Relaxed structures from a DFT study of atomic Al adsorbed on Al/Co-terminated CoAl(110)

They can include metastable forms and reference structures, such as a clean host or a free molecule. Learned potentials proposed many of the starting structures, and made any amorphous part.

A slab (Al33Co32), relaxed in rev-vdW-DF2 with the first 32 atoms held:
65
Lattice="9.8332 0 0 -3.2777 9.2708 0 0 0 22.5" pbc="T T F"
Al 0 0 6
Co 2.458 0 6
Al 4.917 0 6
Co 7.375 0 6
Co -0.819 2.318 6
Al 1.639 2.318 6
Co 4.097 2.318 6
Al 6.555 2.318 6
Al -1.639 4.635 6
Co 0.819 4.635 6
Al 3.278 4.635 6
Co 5.736 4.635 6
Co -2.458 6.953 6
Al 0 6.953 6
Co 2.458 6.953 6
Al 4.917 6.953 6
Co 0.819 1.159 8.007
Al 3.278 1.159 8.007
Co 5.736 1.159 8.007
Al 8.194 1.159 8.007
Al 0 3.477 8.007
Co 2.458 3.477 8.007
Al 4.917 3.477 8.007
Co 7.375 3.477 8.007
Co -0.819 5.794 8.007
Al 1.639 5.794 8.007
Co 4.097 5.794 8.007
Al 6.555 5.794 8.007
Al -1.639 8.112 8.007
Co 0.819 8.112 8.007
Al 3.278 8.112 8.007
Co 5.736 8.112 8.007
Co 2.447 0.003 10.002
Co 7.38 0 9.995
Co -0.812 2.308 10.002
Al 1.639 2.317 10.032
Co 4.09 2.326 10.002
Al 6.556 2.317 10.01
Co 0.831 4.631 10.002
Al 3.284 4.644 10.021
Co 5.731 4.635 9.995
Al 8.185 4.642 10.012
Co 2.46 6.947 9.995
Co -2.459 6.958 9.995
Al 0 6.953 10.01
Al 4.917 6.953 10.025
Al 1.649 9.263 10.012
Al 6.549 9.261 10.02
Co 5.763 1.159 11.931
Co 7.349 3.475 11.931
Co -0.826 5.819 11.931
Co 0.828 8.086 11.931
Co 0.813 1.148 12.005
Al 3.344 1.112 12.044
Al -0.064 3.522 12.043
Co 2.465 3.484 12.006
Co 4.098 5.793 11.953
Co 5.737 8.112 11.953
Al 6.556 5.794 12.149
Al 3.278 8.111 12.149
Al 8.194 1.162 12.161
Al 4.918 3.472 12.161
Al 1.636 5.793 12.161
Al -1.634 8.112 12.162
Al 1.638 2.316 13.812

A slab (Al33Co32), relaxed in rev-vdW-DF2 with the first 32 atoms held:
65
Lattice="9.8332 0 0 -3.2777 9.2708 0 0 0 22.5" pbc="T T F"
Al 0 0 6
Co 2.458 0 6
Al 4.917 0 6
Co 7.375 0 6
Co -0.819 2.318 6
Al 1.639 2.318 6
Co 4.097 2.318 6
Al 6.555 2.318 6
Al -1.639 4.635 6
Co 0.819 4.635 6
Al 3.278 4.635 6
Co 5.736 4.635 6
Co -2.458 6.953 6
Al 0 6.953 6
Co 2.458 6.953 6
Al 4.917 6.953 6
Co 0.819 1.159 8.007
Al 3.278 1.159 8.007
Co 5.736 1.159 8.007
Al 8.194 1.159 8.007
Al 0 3.477 8.007
Co 2.458 3.477 8.007
Al 4.917 3.477 8.007
Co 7.375 3.477 8.007
Co -0.819 5.794 8.007
Al 1.639 5.794 8.007
Co 4.097 5.794 8.007
Al 6.555 5.794 8.007
Al -1.639 8.112 8.007
Co 0.819 8.112 8.007
Al 3.278 8.112 8.007
Co 5.736 8.112 8.007
Al 0.001 0 10.01
Al 4.917 0.001 10.024
Co 7.374 0.005 9.997
Al 1.648 2.312 10.013
Co 4.102 2.319 9.997
Al 6.549 2.309 10.021
Co 9.002 2.322 10.003
Al -1.639 4.636 10.033
Co 0.812 4.646 10.003
Al 3.278 4.636 10.01
Co 5.744 4.626 10.003
Co -2.446 6.95 10.003
Al 0.007 6.964 10.02
Co 2.454 6.953 9.997
Al 4.908 6.96 10.013
Co -0.818 9.267 9.997
Co 0.825 1.134 11.932
Co 2.484 3.481 11.932
Co 4.072 5.791 11.932
Co 5.732 8.138 11.932
Co 5.736 1.158 11.953
Al 0.066 3.431 12.044
Co 7.371 3.472 12.009
Co -0.812 5.804 12.006
Al 6.491 5.841 12.044
Co 0.82 8.113 11.952
Al 3.277 1.161 12.146
Al 3.28 8.112 12.146
Al 8.198 1.16 12.158
Al 4.917 3.48 12.158
Al 1.639 5.793 12.161
Al -1.641 8.112 12.161
Al -1.634 4.642 13.817
